Relaxed structures from a DFT study of the intrinsic stacking fault on (111) in a random fcc Cu0.917Au0.083 alloy

They can include metastable forms and reference structures, such as a clean host or a free molecule. Learned potentials proposed many of the starting structures, and made any amorphous part.

The alloy (Au6Cu66), relaxed in r2SCAN:
72
Lattice="7.7109 -4.4519 0 0 8.9037 0 1.2851 0.742 12.6075" pbc="T T T"
Cu 7.675 -1.543 1.047
Cu 1.25 0.737 1.008
Cu 3.888 0.734 1.009
Cu 2.583 2.966 0.998
Au 1.278 5.214 1.048
Cu 3.904 5.215 1.04
Cu 2.603 7.478 1.05
Cu 5.144 -1.511 1.056
Cu 6.379 0.695 1.105
Cu 5.123 2.99 1.092
Cu 7.695 3.035 1.105
Cu 6.411 5.187 1.058
Cu 3.899 -0.773 3.131
Cu 6.415 -0.765 3.145
Au 2.565 1.484 3.14
Cu 5.195 1.487 3.143
Cu 3.903 3.761 3.099
Cu 7.645 -2.995 3.153
Cu 7.676 1.493 3.207
Cu 1.198 3.7 3.16
Cu 6.415 3.711 3.166
Cu 5.147 5.942 3.151
Cu 2.603 6.01 3.156
Cu 1.241 8.12 3.15
Cu 6.432 -2.226 5.246
Cu 2.51 -0.087 5.215
Cu 5.176 -0.018 5.181
Cu 3.939 2.248 5.216
Cu 5.201 4.482 5.243
Cu 7.656 -0.014 5.255
Cu 1.227 2.179 5.304
Cu 6.432 2.231 5.257
Cu 7.69 4.44 5.251
Au 2.573 4.457 5.255
Cu 1.23 6.698 5.262
Cu 3.897 6.722 5.254
Cu 5.182 -1.524 7.341
Au 3.808 0.705 7.273
Cu 6.478 0.724 7.308
Cu 5.159 3.04 7.308
Cu 7.697 2.964 7.343
Cu 6.432 5.215 7.334
Cu 2.529 7.343 7.342
Cu 7.71 -1.49 7.358
Cu 1.204 0.724 7.351
Cu 2.536 2.982 7.412
Cu 1.263 5.186 7.388
Cu 3.893 5.219 7.393
Cu 7.788 1.455 9.403
Cu 6.443 3.803 9.394
Cu 2.579 5.931 9.45
Cu 5.154 5.951 9.445
Cu 1.31 8.172 9.397
Cu 7.717 -2.961 9.452
Cu 3.856 -0.805 9.463
Cu 6.469 -0.792 9.45
Cu 2.515 1.488 9.487
Au 5.188 1.512 9.505
Cu 1.283 3.691 9.461
Cu 3.831 3.764 9.454
Cu 2.572 2.97 11.548
Cu 1.3 5.116 11.512
Cu 3.88 5.21 11.505
Cu 2.624 7.462 11.507
Cu 5.15 -1.479 11.554
Cu 7.717 -1.509 11.562
Cu 3.838 0.742 11.6
Cu 6.445 0.654 11.616
Cu 1.299 0.788 11.557
Cu 5.096 3.026 11.602
Au 7.713 2.961 11.56
Cu 6.405 5.251 11.553

The alloy (Au6Cu66), relaxed in r2SCAN:
72
Lattice="7.7109 -4.4519 0 0 8.9038 0 -1.2852 0.742 12.6144" pbc="T T T"
Cu 6.356 -0.67 1.006
Cu 3.858 3.707 1.049
Cu 1.352 3.774 1.013
Cu 5.076 5.949 1.05
Cu 0.007 5.976 1.015
Cu 3.859 -0.733 1.065
Cu 2.632 1.488 1.071
Cu 5.128 1.497 1.066
Cu 6.383 3.67 1.089
Cu 2.587 5.941 1.059
Cu 1.355 8.119 1.106
Au 0.003 1.555 1.159
Cu 3.828 -2.207 3.149
Cu 2.618 4.45 3.143
Cu 5.112 4.443 3.105
Cu 6.302 -2.193 3.182
Cu 2.58 0.013 3.173
Cu 5.063 0.036 3.171
Cu 3.856 2.239 3.16
Cu 6.394 2.262 3.165
Au -0.014 4.452 3.159
Cu 1.327 6.697 3.165
Cu 0.047 8.829 3.18
Cu 1.355 2.204 3.253
Cu 2.578 -1.447 5.227
Cu 5.113 2.915 5.238
Cu 3.827 5.187 5.189
Cu 5.097 -1.414 5.266
Cu 1.34 0.734 5.287
Cu 3.838 0.769 5.272
Cu 6.386 0.758 5.314
Cu 0.015 2.987 5.34
Cu 2.566 2.964 5.267
Cu 1.291 5.175 5.272
Au 6.431 5.18 5.261
Cu 0.038 7.351 5.263
Cu 3.835 3.622 7.274
Cu 6.47 3.621 7.34
Cu 5.18 -2.866 7.354
Cu 1.278 -0.712 7.358
Cu 3.873 -0.669 7.368
Cu 6.425 -0.714 7.379
Cu 0.027 1.488 7.42
Cu 2.556 1.472 7.373
Cu 5.131 1.479 7.372
Cu 1.259 3.653 7.397
Cu -0.036 5.908 7.378
Au 2.584 5.93 7.38
Cu 6.452 -2.151 9.44
Cu 0.068 -0.04 9.421
Au 5.078 4.413 9.367
Cu 3.855 -2.154 9.517
Cu 2.568 -0.012 9.46
Cu 5.143 0.014 9.466
Cu 3.808 2.149 9.457
Cu 1.283 2.197 9.485
Cu 6.445 2.166 9.471
Cu 2.486 4.396 9.52
Cu -0.005 4.453 9.472
Cu 1.269 6.676 9.512
Cu 5.112 -1.43 11.545
Cu 0.07 3.026 11.543
Au 6.477 -3.736 11.563
Cu 2.57 -1.474 11.577
Cu 1.367 0.736 11.573
Cu 3.85 0.736 11.553
Cu 6.434 0.735 11.561
Cu 5.11 2.887 11.586
Cu 2.581 2.959 11.576
Cu 1.299 5.2 11.572
Cu 3.799 5.205 11.599
Cu 0.043 7.353 11.572

The alloy (Au6Cu66), relaxed in r2SCAN:
72
Lattice="7.7109 -4.4519 0 0 8.9038 0 0 -1.484 12.6241" pbc="T T T"
Cu 2.625 -1.549 1.045
Cu 7.683 -1.434 1.02
Cu 3.959 0.743 1.043
Cu 6.435 0.725 1.037
Cu 2.642 3.039 1.022
Cu 5.153 2.978 1.038
Cu 6.366 -3.68 1.086
Cu 5.145 -1.478 1.051
Au 1.373 0.728 1.055
Cu 7.699 2.885 1.07
Cu 1.295 5.18 1.052
Cu 3.866 5.208 1.06
Cu 7.649 -4.462 3.138
Cu 3.898 2.227 3.137
Cu 6.386 2.215 3.096
Cu 1.329 6.667 3.104
Cu 3.876 -2.216 3.161
Cu 6.362 -2.192 3.167
Cu 2.624 -0.046 3.216
Cu 5.138 0.004 3.154
Cu 7.674 0.081 3.153
Cu 2.624 4.52 3.157
Cu 5.136 4.461 3.15
Au 1.272 2.304 3.254
Cu 6.386 0.694 5.237
Cu 5.113 2.962 5.198
Cu 1.329 5.133 5.248
Cu 3.881 5.23 5.232
Au 0.012 7.399 5.241
Cu 6.405 -3.64 5.253
Cu 2.627 -1.497 5.264
Cu 5.127 -1.459 5.273
Cu 3.841 0.735 5.25
Cu 1.306 0.756 5.345
Cu 2.598 2.97 5.316
Cu 7.659 -1.443 5.352
Cu 5.1 1.391 7.266
Cu 6.471 3.811 7.339
Cu 0.037 5.849 7.328
Cu 2.561 5.965 7.346
Cu 5.168 -2.895 7.367
Cu 3.833 -0.757 7.363
Cu 1.309 -0.74 7.405
Cu 6.407 -0.739 7.39
Cu 2.539 1.432 7.401
Cu 0.001 1.519 7.381
Cu 1.251 3.697 7.397
Au 3.879 3.712 7.41
Au 6.337 2.181 9.348
Cu 3.853 -2.246 9.449
Cu 0.017 0.08 9.426
Cu 1.337 6.64 9.411
Cu 6.427 -2.212 9.477
Cu 5.076 -0.085 9.467
Cu 2.553 -0.028 9.475
Cu 1.271 2.238 9.477
Cu 3.751 2.171 9.539
Cu 0.009 4.401 9.483
Cu 2.546 4.459 9.533
Cu 5.15 4.528 9.538
Cu 2.656 -1.523 11.513
Cu 1.317 0.82 11.529
Au 7.686 2.958 11.531
Cu 6.407 -3.653 11.583
Cu 5.146 -1.51 11.561
Cu 3.851 0.718 11.577
Cu 6.38 0.656 11.586
Cu 0.003 2.972 11.571
Cu 2.557 2.983 11.59
Cu 5.05 2.971 11.605
Cu 1.305 5.142 11.582
Cu 3.861 5.191 11.583

The alloy (Au6Cu66), relaxed in r2SCAN:
72
Lattice="7.7109 -4.4519 0 0 8.9038 0 1.2852 0.742 12.6065" pbc="T T T"
Cu 7.656 -1.442 0.993
Cu 3.964 0.744 1.046
Cu 6.443 0.733 1.047
Cu 2.671 3.034 0.995
Cu 1.289 5.219 1.002
Cu 5.131 -1.48 1.052
Au 1.361 0.796 1.147
Cu 7.7 2.908 1.095
Cu 5.168 2.965 1.056
Cu 3.849 5.215 1.058
Cu 6.344 5.215 1.098
Cu 2.605 7.386 1.051
Cu 3.858 -0.735 3.147
Cu 6.363 -0.726 3.145
Au 1.299 3.701 3.144
Cu 3.944 3.729 3.146
Cu 2.596 5.969 3.148
Cu 7.585 -2.96 3.164
Cu 2.739 1.502 3.182
Cu 5.196 1.491 3.152
Cu 7.691 1.502 3.158
Cu 6.433 3.702 3.154
Cu 5.102 5.958 3.153
Cu 1.29 8.081 3.168
Cu 5.138 -1.459 5.222
Au 1.29 0.745 5.245
Cu 5.132 2.947 5.248
Cu 7.684 2.912 5.248
Cu 3.829 5.175 5.226
Cu 6.368 5.164 5.207
Cu 7.652 -1.428 5.304
Cu 3.927 0.736 5.268
Cu 6.426 0.752 5.271
Cu 2.621 3.002 5.316
Cu 1.279 5.222 5.306
Cu 2.612 7.369 5.257
Cu 6.394 3.615 7.281
Cu 1.32 8.086 7.34
Cu 7.74 -2.879 7.36
Cu 3.84 -0.703 7.356
Cu 6.435 -0.676 7.38
Cu 2.595 1.493 7.406
Cu 5.126 1.469 7.367
Cu 7.701 1.475 7.373
Cu 1.286 3.736 7.365
Cu 3.826 3.658 7.379
Cu 2.527 5.918 7.371
Au 5.138 5.93 7.381
Cu 2.62 -0.024 9.424
Cu 1.3 2.304 9.428
Au 7.631 4.41 9.376
Cu 6.415 -2.158 9.527
Cu 5.133 -0.013 9.462
Cu 7.71 0.007 9.461
Cu 6.373 2.14 9.461
Cu 3.845 2.204 9.468
Cu 5.04 4.4 9.517
Cu 2.556 4.461 9.453
Cu 1.295 6.625 9.465
Cu 3.824 6.69 9.509
Cu 3.936 0.728 11.536
Cu 2.61 3.049 11.522
Cu 1.284 5.198 11.543
Cu 5.132 -1.48 11.577
Cu 7.677 -1.43 11.564
Cu 6.436 0.72 11.556
Au 1.277 0.752 11.568
Cu 5.152 2.949 11.559
Cu 7.68 2.887 11.589
Cu 3.842 5.215 11.557
Cu 6.334 5.199 11.607
Cu 2.589 7.383 11.562

The alloy (Au6Cu66), relaxed in r2SCAN:
72
Lattice="7.7109 -4.4519 0 0 8.9038 0 -1.2852 0.742 12.6168" pbc="T T T"
Cu 6.439 0.741 1.048
Cu -0.059 3.011 0.979
Cu 2.667 3.029 0.992
Cu 5.166 2.966 1.043
Cu 1.289 5.228 0.999
Cu 2.61 7.386 1.045
Cu 5.132 -1.478 1.051
Cu 3.954 0.745 1.051
Au 1.36 0.794 1.13
Cu 3.854 5.209 1.059
Cu 6.348 5.22 1.085
Cu -0.006 7.365 1.083
Cu 3.872 -0.739 3.141
Cu 6.365 -0.725 3.137
Cu 5.164 1.484 3.145
Au 1.287 3.7 3.122
Cu 3.926 3.705 3.137
Cu 6.409 3.693 3.107
Cu 5.126 5.942 3.15
Cu 2.615 5.961 3.133
Cu -0.091 1.501 3.151
Cu 2.665 1.455 3.232
Cu -0.027 5.964 3.15
Cu 1.339 8.094 3.16
Cu 3.885 -2.209 5.202
Cu 6.413 -2.163 5.24
Cu 5.143 0.003 5.247
Cu 6.397 2.173 5.249
Cu 2.607 4.428 5.232
Cu 5.103 4.448 5.236
Cu 1.302 6.62 5.207
Au 0.012 -0.005 5.254
Cu 2.641 -0.022 5.278
Cu 1.335 2.246 5.317
Cu 3.88 2.2 5.251
Cu -0.02 4.461 5.289
Cu 5.2 -2.921 7.283
Cu 3.82 3.605 7.285
Cu 6.415 3.661 7.346
Cu 1.29 -0.716 7.419
Cu 3.895 -0.698 7.375
Cu 6.42 -0.716 7.35
Cu -0.005 1.511 7.403
Cu 2.559 1.455 7.373
Cu 5.131 1.471 7.367
Cu 1.238 3.664 7.378
Cu -0.051 5.934 7.363
Au 2.581 5.924 7.383
Cu 6.424 -2.141 9.413
Cu 0.041 -0.017 9.431
Au 5.042 4.43 9.38
Cu 3.841 -2.149 9.527
Cu 2.571 -0.01 9.477
Cu 5.138 0.02 9.466
Cu 3.799 2.148 9.468
Cu 1.268 2.206 9.468
Cu 6.43 2.187 9.466
Cu 2.455 4.4 9.527
Cu -0.026 4.469 9.452
Cu 1.253 6.687 9.519
Cu 1.365 0.73 11.537
Cu 6.422 0.756 11.547
Cu 0.034 3.055 11.516
Au 6.414 -3.691 11.562
Cu 2.562 -1.479 11.586
Cu 5.103 -1.422 11.561
Cu 3.865 0.728 11.57
Cu 5.108 2.896 11.589
Cu 2.577 2.95 11.567
Cu 1.267 5.217 11.569
Cu 3.759 5.204 11.609
Cu 0.017 7.389 11.564

The alloy (Au6Cu66), relaxed in r2SCAN:
72
Lattice="7.7109 -4.4519 0 0 8.9038 0 0 -1.484 12.6215" pbc="T T T"
Cu 2.605 -1.52 1.041
Cu 5.126 -1.476 1.043
Cu 7.646 -1.445 0.981
Cu 3.951 0.751 1.049
Cu 2.667 3.025 0.978
Cu 5.167 2.965 1.032
Cu 1.292 5.22 0.988
Cu 3.852 5.21 1.046
Cu 6.344 -3.683 1.082
Cu 6.439 0.739 1.053
Au 1.354 0.79 1.149
Cu 7.71 2.905 1.091
Cu 5.113 -2.949 3.14
Cu 3.861 -0.733 3.133
Cu 6.355 -0.725 3.139
Cu 5.162 1.492 3.141
Au 1.287 3.696 3.113
Cu 3.919 3.708 3.116
Cu 6.409 3.693 3.099
Cu 2.606 5.96 3.131
Cu 7.603 -2.946 3.164
Cu 1.336 -0.815 3.179
Cu 2.664 1.462 3.237
Cu 7.692 1.508 3.153
Cu 3.853 -2.183 5.194
Cu 5.121 0.015 5.229
Cu 3.866 2.229 5.247
Cu 6.411 2.175 5.223
Cu 2.579 4.441 5.23
Cu 5.113 4.451 5.176
Cu 6.381 -2.17 5.26
Au 0.003 -0.002 5.258
Cu 2.632 0.003 5.276
Cu 7.683 -0.006 5.268
Cu 1.311 2.248 5.311
Cu 1.321 6.613 5.257
Cu 5.154 -1.434 7.347
Cu 6.417 0.69 7.278
Cu 5.136 2.938 7.255
Cu 0.045 7.385 7.346
Cu 6.457 -3.69 7.412
Cu 7.7 -1.498 7.362
Cu 2.563 -1.427 7.355
Cu 1.324 0.759 7.408
Cu 3.864 0.752 7.362
Cu 2.543 2.93 7.364
Cu 1.228 5.161 7.353
Au 3.849 5.206 7.353
Cu 0.02 0.058 9.434
Au 6.352 2.185 9.386
Cu 1.35 6.653 9.421
Cu 3.858 -2.214 9.515
Cu 6.416 -2.22 9.467
Cu 5.091 -0.072 9.468
Cu 2.567 -0.004 9.47
Cu 1.263 2.236 9.461
Cu 3.759 2.214 9.46
Cu 0.007 4.396 9.458
Cu 2.539 4.433 9.507
Cu 5.118 4.487 9.53
Cu 1.318 0.819 11.53
Cu 6.388 -3.658 11.564
Cu 2.649 -1.485 11.553
Cu 5.154 -1.495 11.579
Cu 7.706 -1.481 11.552
Cu 3.868 0.735 11.553
Cu 6.403 0.661 11.599
Cu 2.563 2.981 11.555
Cu 5.048 2.971 11.603
Au 7.707 2.972 11.579
Cu 1.307 5.154 11.559
Cu 3.845 5.195 11.583

The alloy (Au6Cu66), relaxed in r2SCAN:
72
Lattice="7.7109 -4.4519 0 0 8.9038 0 1.2852 0.742 12.6098" pbc="T T T"
Cu 5.123 -1.481 1.047
Cu 7.636 -1.449 0.994
Cu 2.643 3.021 1.002
Cu 5.157 2.962 1.044
Cu 1.283 5.219 1
Cu 2.603 7.38 1.043
Cu 3.935 0.739 1.06
Cu 6.428 0.733 1.063
Au 1.331 0.774 1.128
Cu 7.703 2.906 1.081
Cu 3.844 5.208 1.051
Cu 6.346 5.214 1.074
Cu 3.863 -0.736 3.141
Cu 6.35 -0.723 3.148
Cu 5.152 1.49 3.146
Au 1.275 3.702 3.132
Cu 3.911 3.708 3.124
Cu 6.405 3.69 3.095
Cu 5.115 5.949 3.138
Cu 2.607 5.958 3.137
Cu 7.604 -2.951 3.157
Cu 2.651 1.46 3.231
Cu 7.682 1.512 3.155
Cu 1.336 8.084 3.167
Cu 6.389 -2.164 5.249
Cu 5.131 0.022 5.244
Cu 6.403 2.174 5.234
Cu 2.579 4.439 5.241
Cu 5.119 4.442 5.177
Cu 1.324 6.611 5.249
Cu 3.864 6.719 5.198
Cu 2.634 -0.002 5.267
Cu 7.675 0.013 5.288
Cu 1.309 2.245 5.316
Cu 3.866 2.228 5.253
Au 7.722 4.437 5.25
Cu 5.161 -1.409 7.344
Cu 3.861 0.744 7.346
Cu 6.421 0.738 7.348
Cu 5.149 2.903 7.293
Cu 7.746 2.888 7.34
Au 3.869 5.2 7.349
Cu 6.462 5.277 7.346
Cu 2.566 7.459 7.333
Cu 7.71 -1.454 7.35
Cu 1.318 0.753 7.393
Cu 2.555 2.928 7.362
Cu 1.247 5.171 7.353
Cu 7.703 -2.879 9.396
Cu 3.853 -0.739 9.443
Cu 6.415 -0.724 9.449
Cu 5.126 1.434 9.444
Cu 2.601 1.488 9.41
Au 6.429 3.712 9.447
Cu 1.342 8.107 9.391
Cu 7.728 1.419 9.455
Cu 1.281 3.708 9.453
Cu 3.808 3.681 9.495
Cu 2.546 5.93 9.489
Cu 5.131 6.018 9.501
Cu 7.66 -1.434 11.544
Au 1.235 0.716 11.499
Cu 3.913 0.729 11.529
Cu 2.573 3.023 11.531
Cu 2.602 7.374 11.549
Cu 5.132 -1.468 11.563
Cu 6.426 0.731 11.562
Cu 5.123 2.941 11.599
Cu 7.703 2.876 11.606
Cu 1.28 5.186 11.551
Cu 3.846 5.202 11.551
Cu 6.338 5.218 11.611
